Relaxed surfaces of Sr4CeO6 (R-3c)

Miller indices refer to the conventional cell with roughly a = 10.1 Å, c = 12.1 Å. A slab's termination, or an adsorbate's site, needn't be the most stable one. Unless it was free, the lattice is the bulk crystal's, which may come from another functional.

A (11-20) slab (4 Ce, 24 O and 16 Sr atoms), relaxed in r2SCAN:
44
Lattice="7.1759 0 0 -0.1423 10.0968 0 0 0 24.2634" pbc="T T F"
O 0.413 1.304 7.955
O 3.104 3.745 7.955
Sr 0.852 5.804 8.094
Sr 2.522 9.341 8.094
Sr 5.346 2.524 8.455
O 3.05 7.076 8.616
O 0.324 8.07 8.616
O 4.794 0.041 8.961
O 5.898 5.008 8.961
Ce 3.664 5.054 9.51
Sr 5.275 7.573 9.517
Ce 6.887 10.091 9.51
Sr 1.758 2.524 9.581
O 2.013 0.115 10.3
O 1.504 4.933 10.3
O 6.707 1.903 10.704
O 3.986 3.145 10.704
Sr 1.687 7.573 11.113
O 4.181 6.257 11.342
O 6.369 8.888 11.342
Sr 4.241 0.721 11.48
Sr 6.452 4.327 11.48
Sr 0.653 0.721 12.783
Sr 2.864 4.327 12.783
O 0.593 6.257 12.921
O 2.781 8.888 12.921
Sr 5.275 7.573 13.15
O 3.119 1.903 13.56
O 0.398 3.145 13.56
O 5.601 0.115 13.963
O 5.092 4.933 13.963
Sr 5.346 2.524 14.682
Sr 1.687 7.573 14.747
Ce 0.076 5.054 14.753
Ce 3.299 10.091 14.753
O 1.206 0.041 15.302
O 2.31 5.008 15.302
O 6.638 7.076 15.648
O 3.912 8.07 15.648
Sr 1.758 2.524 15.808
Sr 4.44 5.804 16.169
Sr 6.11 9.341 16.169
O 4 1.304 16.309
O 6.692 3.745 16.309

A (10-11) slab (4 Ce, 24 O and 16 Sr atoms), relaxed in r2SCAN with the first 16 atoms held:
44
Lattice="7.1759 0 0 -0.0711 7.1755 0 0 0 29.2146" pbc="T T F"
Ce 3.446 3.48 12.103
O 1.301 2.926 12.478
O 3.044 5.621 12.653
Sr 6.319 1.679 12.828
O 0.189 6.503 13.544
Sr 2.731 0.6 13.897
Sr 5.204 5.256 13.897
O 3.979 3.083 14.249
Sr 1.616 4.177 14.965
O 4.889 0.237 15.14
O 0.391 2.007 15.315
Ce 6.963 7.032 15.691
O 6.43 4.882 16.066
O 1.932 6.651 16.241
Sr 5.204 2.711 16.416
O 2.842 3.805 17.132
Sr 1.535 4.322 8.163
O 4.974 0.679 8.424
O 0.477 2.189 8.395
Ce 6.924 0.057 8.461
O 6.454 5.105 8.826
O 1.765 6.519 9.226
Sr 5.444 2.921 9.402
O 3.077 3.774 9.859
Sr 1.83 1.539 10.294
Sr 4.19 6.354 10.287
O 6.752 0.447 10.66
Sr 0.569 5.397 11.397
O 3.918 1.336 11.678
O 5.59 4.08 11.714
Sr 1.67 1.659 17.444
Sr 4.137 6.235 17.447
O 6.607 0.282 17.768
Sr 0.492 5.102 18.342
O 3.754 1.212 18.624
O 5.673 3.748 18.847
Ce 3.467 3.358 19.469
O 1.364 2.546 19.758
Sr 6.236 1.346 19.857
O 3.706 5.543 20.098
O 0.266 6.413 20.484
Sr 2.529 0.331 20.688
Sr 5.804 4.795 21.088
O 4.425 2.55 21.194

A (01-12) slab (6 Ce, 36 O and 24 Sr atoms), relaxed in r2SCAN with the first 32 atoms held:
66
Lattice="7.1759 0 0 0 10.1984 0 0 0 31.3765" pbc="T T F"
Sr 0.573 6.89 12.344
Sr 4.161 8.408 12.344
O 0.391 1.792 12.838
O 3.979 3.307 12.838
O 3.044 6.233 13.49
O 6.632 9.064 13.49
Sr 1.616 0 14.116
Sr 5.204 1.519 14.116
Sr 1.616 3.581 14.116
Sr 5.204 5.099 14.116
O 0.189 6.233 14.743
O 3.777 9.064 14.743
O 2.842 1.792 15.394
O 6.43 3.307 15.394
Sr 2.66 6.89 15.889
Sr 6.248 8.408 15.889
O 4.818 5.757 16.517
O 1.23 9.541 16.517
Ce 3.375 0 16.641
Ce 6.963 5.099 16.641
O 5.519 0.658 16.764
O 1.932 4.441 16.764
Sr 0.501 1.79 17.392
Sr 4.089 3.309 17.392
O 0.319 6.891 17.887
O 3.907 8.406 17.887
O 2.973 1.134 18.538
O 6.56 3.965 18.538
Sr 5.133 0 19.165
Sr 1.545 5.099 19.165
Sr 5.133 6.618 19.165
Sr 1.545 8.68 19.165
O 0.347 6.38 8.336
O 3.935 8.917 8.336
Sr 5.225 0.437 8.916
Sr 1.637 4.662 8.916
Sr 5.309 7.004 8.992
Sr 1.721 8.293 8.992
O 0.299 1.54 9.853
O 3.887 3.559 9.853
O 2.942 6.568 10.092
O 6.53 8.729 10.092
Sr 2.659 1.83 11.112
Sr 6.246 3.27 11.112
Ce 7.041 0.028 11.508
O 4.889 0.71 11.455
O 1.301 4.389 11.455
Ce 3.453 5.071 11.508
O 5.564 5.865 11.741
O 1.976 9.433 11.741
O 0.082 1.159 19.874
O 3.67 3.94 19.874
O 2.821 6.862 20.415
O 6.409 8.436 20.415
Sr 2.442 1.818 20.749
Sr 6.03 3.281 20.749
O 4.787 0.869 21.462
O 1.199 4.23 21.462
O 5.329 5.528 21.692
O 1.741 9.769 21.692
Ce 3.199 5.202 21.871
Ce 6.787 10.096 21.871
Sr 0.076 6.734 22.446
Sr 3.663 8.564 22.446
O 2.476 6.579 23.217
O 6.063 8.719 23.217

A (21-31) slab (8 Ce, 48 O and 32 Sr atoms), relaxed in r2SCAN with the first 43 atoms held:
88
Lattice="7.1759 0 0 -0.2134 15.9806 0 0 0 30.253" pbc="T T F"
Sr 1.687 3.438 12.131
O 2.003 6.222 12.16
Sr 1.616 8.707 12.302
O 5.519 11.426 12.524
O 2.973 13.26 12.638
O 6.501 4.562 12.798
Sr 2.589 15.743 12.782
O 0.118 14.448 13.038
Ce 3.375 11.099 13.108
O 6.632 7.751 13.177
O 0.462 1.656 13.418
Sr 4.161 6.456 13.434
O 3.777 8.939 13.577
O 1.23 10.773 13.692
Sr 5.133 13.492 13.913
Sr 5.275 2.78 14.085
O 4.746 15.977 14.056
O 2.913 4.079 14.234
Sr 6.248 9.816 14.565
Ce 6.891 15.884 14.719
Sr 0.573 5.971 14.873
O 3.907 11.709 15.204
Sr 1.545 13.007 15.352
O 1.86 15.791 15.381
Sr 1.687 2.295 15.524
O 5.591 5.014 15.745
O 3.044 6.848 15.86
Sr 2.66 9.331 16.004
O 6.359 14.131 16.019
Ce 3.446 4.688 16.33
O 0.189 8.036 16.26
O 6.703 1.34 16.399
O 0.319 11.225 16.64
Sr 4.232 0.044 16.655
O 3.848 2.528 16.799
O 1.301 4.361 16.914
Sr 5.204 7.08 17.135
O 4.818 9.565 17.278
Sr 5.133 12.349 17.307
O 2.771 13.648 17.455
Sr 6.319 3.404 17.786
Ce 6.963 9.472 17.94
Sr 0.43 15.54 18.094
O 2.331 1.034 7.94
Sr 0.737 2.698 8.706
Sr 0.986 15.166 9.002
O 5.757 1.742 9.383
Ce 3.551 1.313 9.64
O 3.051 3.625 9.708
Sr 2.617 5.953 9.821
O 0.336 4.748 9.951
O 3.139 15.058 10.115
O 6.494 13.91 10.206
O 0.232 8.131 10.408
Sr 4.29 13.031 10.408
O 1.366 1.169 10.578
Sr 5.251 3.771 10.688
O 4.716 6.577 10.921
O 3.128 10.562 11.004
Sr 5.21 9.065 11.191
Ce 6.937 6.297 11.403
Sr 6.412 0.353 11.453
Sr 0.561 12.527 11.75
O 4.196 1.876 11.881
O 3.814 5.455 18.482
Sr 1.497 6.509 18.476
O 1.977 9.223 18.56
Sr 1.524 11.875 18.793
O 5.418 14.611 18.9
O 3.131 0.407 19.104
Sr 2.852 2.882 19.178
O 6.067 7.78 19.26
O 0.398 1.772 19.37
O 6.469 11.065 19.424
Sr 4.199 9.703 19.612
Ce 3.258 14.236 19.576
O 3.776 12.021 19.775
O 0.372 4.942 19.883
O 5.231 3.239 20.214
O 1.008 14.053 20.152
Sr 5.317 5.658 20.322
Sr 5.35 0.741 20.451
Sr 5.997 13.121 20.743
Ce 0.197 3.06 21.182
O 2.208 2.616 21.478
O 3.974 14.818 21.482
Sr 1.888 0.236 21.591
O 6.964 1.233 22.151
